Relaxed structures from a DFT study of the aqueous cleavage of the Si-O bond of Si(CH3)(OH)2-OSi(OH)3 (a cluster model of a low-k organosilicate) by OH⁻; 3 further explicit waters

They can include metastable forms and fragments. Learned potentials proposed many of the starting structures.

The reactants' complex (1 C, 15 H, 10 O and 2 Si atoms, charge -1, singlet), relaxed in B3LYP-D4 in a continuum of water:
28
pbc="F F F"
C -0.48 2.901 -1.922
Si 0.212 1.432 -1.048
O 0.371 1.687 0.582
O 1.718 1.137 -1.641
O -0.761 0.135 -1.273
Si -1.208 -1.358 -0.716
O 0.045 -2.39 -1.04
O -1.677 -1.331 0.798
O -2.46 -1.876 -1.673
O 2.512 -1.251 -0.542
O 0.046 -2.062 2.624
O 1.966 -0.255 1.882
O -1.818 0.997 1.944
H -1.47 3.159 -1.513
H -0.594 2.7 -3
H 0.179 3.775 -1.802
H -0.455 1.54 1.124
H 2.142 0.298 -1.338
H 0.957 -2.057 -0.871
H -1.84 0.085 1.496
H -2.279 -1.956 -2.621
H 3.36 -1.71 -0.633
H -0.369 -1.872 3.478
H -0.645 -1.809 1.929
H 1.285 -0.891 2.219
H 1.443 0.484 1.499
H -2.623 1.45 1.65
H 2.44 -0.963 0.411

The products' complex (1 C, 15 H, 10 O and 2 Si atoms, charge -1, singlet), relaxed in B3LYP-D4 in a continuum of water:
28
pbc="F F F"
C 2.695 -1.587 1.162
Si 1.028 -0.807 1.135
O 1.224 0.781 0.683
O 0.35 -0.884 2.633
O -2.219 -0.357 -0.093
Si -2.141 0.994 -0.92
O -1.629 0.845 -2.476
O -3.571 1.804 -1.127
O -1.084 2.003 -0.09
O 0.059 -1.56 0.032
O 2.517 1.151 -1.733
O -2.295 -0.319 2.526
O 0.625 -0.706 -2.607
H 3.351 -1.085 1.891
H 2.626 -2.651 1.438
H 3.169 -1.518 0.17
H 0.404 1.288 0.453
H -0.627 -0.7 2.691
H -0.813 0.294 -2.6
H -4.081 1.999 -0.327
H -0.92 2.879 -0.472
H -0.88 -1.159 -0.041
H 3.427 0.823 -1.68
H 2.157 1.058 -0.819
H -2.349 -0.325 1.517
H -2.869 -1.043 2.818
H 1.354 -0.068 -2.424
H 0.493 -1.153 -1.742

An intermediate (1 C, 15 H, 10 O and 2 Si atoms, charge -1, singlet), relaxed in B3LYP-D4 in a continuum of water:
28
pbc="F F F"
C 2.011 -1.647 0.484
Si 1.711 -0.103 -0.553
O 2.322 1.388 0.023
O 3.142 -0.325 -1.618
O 0.169 0.229 0.336
Si -0.612 1.437 1.068
O -1.895 1.915 0.153
O -1.209 1.024 2.542
O 0.42 2.69 1.346
O 0.759 -0.145 -1.974
O -1.615 1.012 -2.389
O -3.01 -1.028 2.263
O -1.651 -1.765 -0.008
H 3.02 -2.071 0.371
H 1.289 -2.428 0.189
H 1.833 -1.44 1.551
H 3.17 1.62 -0.38
H 3.925 -0.632 -1.142
H -1.855 1.634 -0.798
H -1.91 0.326 2.529
H 1.285 2.475 0.916
H 1.296 -0.317 -2.761
H -0.742 0.548 -2.258
H -2.254 0.305 -2.564
H -2.63 -1.363 1.412
H -3.899 -0.714 2.036
H -0.945 -1.068 0.054
H -2.128 -1.559 -0.826
